Relaxed point defects in Mg6Pd (Cmcm)

Each is one defect in a periodic cell, named by the atoms that it adds and removes. Nearby atoms may have rearranged, and its site needn't be the most stable one. Unless it was free, the lattice is the bulk crystal's, which may come from another functional.

One Mg vacancy (Mg47Pd8), relaxed in r2SCAN:
55
Lattice="-8.4545 -7.3602 0 0 7.3602 9.3057 -16.909 14.7205 18.6115" pbc="T T T"
Mg -8.454 -4.699 2.415
Mg -2.675 3.579 4.594
Mg -6.985 -0.002 4.705
Mg -8.454 -2.594 5.413
Mg -4.232 1.177 5.5
Mg -10.001 2.163 6.949
Mg -6.908 2.163 6.949
Mg -14.255 -1.57 7.005
Mg -11.108 -1.57 7.006
Pd -8.454 -0.225 7.007
Pd -4.227 3.434 7.006
Mg -12.685 1.178 8.512
Mg -8.454 4.766 8.596
Mg -9.894 0.199 9.342
Mg -6.985 7.358 9.306
Mg -11.127 3.578 9.419
Mg -5.782 3.578 9.419
Mg -4.226 6.126 10.117
Pd -12.681 3.886 11.658
Mg -10.034 5.373 11.659
Mg -6.875 5.373 11.659
Pd -8.454 7.658 11.658
Mg -2.862 8.75 11.659
Mg -5.855 8.891 11.658
Mg -12.683 6.126 13.2
Mg -8.454 9.869 13.199
Mg -9.924 7.358 14.011
Mg -15.469 7.557 13.976
Mg -11.225 11.014 13.975
Mg -5.684 11.014 13.975
Mg -16.909 4.975 14.729
Mg -12.677 8.538 14.806
Mg -22.709 5.79 16.312
Mg -19.563 5.79 16.311
Pd -16.909 7.136 16.31
Pd -12.682 10.794 16.311
Mg -18.456 9.523 16.368
Mg -15.362 9.523 16.368
Mg -21.133 8.538 17.818
Mg -16.909 12.336 17.895
Mg -23.924 7.559 18.648
Mg -19.68 11.014 18.647
Mg -14.138 11.014 18.647
Mg -9.924 14.718 18.612
Mg -16.909 9.869 19.424
Mg -12.683 13.486 19.422
Pd -21.137 11.247 20.964
Mg -18.488 12.566 20.964
Mg -15.33 12.566 20.964
Pd -16.909 14.777 20.965
Mg -14.047 16.11 20.965
Mg -11.054 16.251 20.964
Mg -21.135 13.487 22.506
Mg -14.234 18.3 23.205
Mg -18.349 14.918 23.281

One Pd vacancy (Mg48Pd7), relaxed in r2SCAN:
55
Lattice="-8.4545 -7.3602 0 0 7.3602 9.3057 -16.909 14.7205 18.6115" pbc="T T T"
Mg -11.197 -3.669 4.651
Mg -6.975 -0.011 4.669
Mg -8.454 -2.484 5.52
Mg -4.233 1.193 5.473
Mg -14.228 -1.544 6.973
Mg -11.136 -1.544 6.986
Pd -8.454 -0.218 7.018
Mg -9.998 2.158 6.978
Mg -6.911 2.158 6.978
Pd -4.227 3.439 6.979
Mg -8.454 4.877 8.439
Mg -12.687 1.193 8.486
Mg -15.43 -0.011 9.289
Mg -9.961 0.017 9.312
Mg -11.197 3.691 9.307
Mg -5.712 3.691 9.307
Mg -8.454 2.498 10.125
Mg -4.204 6.176 10.132
Pd -12.701 3.926 11.632
Mg -10.011 5.228 11.632
Mg -6.898 5.228 11.632
Pd -8.454 7.589 11.632
Mg -5.828 8.904 11.632
Mg -2.781 8.95 11.632
Mg -12.705 6.176 13.132
Mg -8.454 9.828 13.162
Mg -9.934 7.349 13.975
Mg -15.403 7.377 13.953
Mg -11.208 11.029 13.968
Mg -5.701 11.029 13.968
Mg -16.909 4.9 14.724
Mg -12.676 8.554 14.779
Pd -16.909 7.143 16.246
Mg -22.682 5.816 16.292
Mg -19.59 5.816 16.278
Mg -18.453 9.518 16.286
Mg -15.365 9.518 16.286
Pd -12.682 10.8 16.285
Mg -21.131 8.554 17.791
Mg -16.909 12.26 17.846
Mg -18.388 7.349 18.595
Mg -23.857 7.377 18.618
Mg -19.662 11.029 18.602
Mg -14.156 11.029 18.602
Mg -16.909 9.828 19.408
Mg -12.705 13.536 19.438
Pd -21.117 11.286 20.938
Mg -18.473 12.466 20.938
Mg -15.344 12.466 20.938
Mg -14.128 16.31 20.938
Mg -11.081 16.264 20.938
Mg -21.113 13.536 22.438
Mg -16.909 17.218 22.445
Mg -22.621 11.051 23.263
Mg -18.415 14.738 23.258

One interstitial H atom (HMg12Pd2), relaxed in r2SCAN with the lattice free:
15
Lattice="4.1994 3.6206 0.0013 -4.1993 3.6207 -0.0009 -0.0025 -0.0005 9.5445" pbc="T T T"
Mg -2.858 3.611 0.005
Mg 2.646 3.611 0.006
Mg -0.106 2.458 0.904
Pd -0.107 0.219 2.394
Mg -1.653 5.115 2.394
Mg 1.439 5.115 2.395
Mg -0.107 2.458 3.884
Mg -2.859 3.611 4.782
Mg 2.645 3.611 4.783
Mg -0.108 4.748 5.662
Mg -1.636 2.114 7.166
Mg 1.42 2.114 7.167
H -0.108 3.42 7.166
Pd -0.108 6.987 7.167
Mg -0.108 4.747 8.671
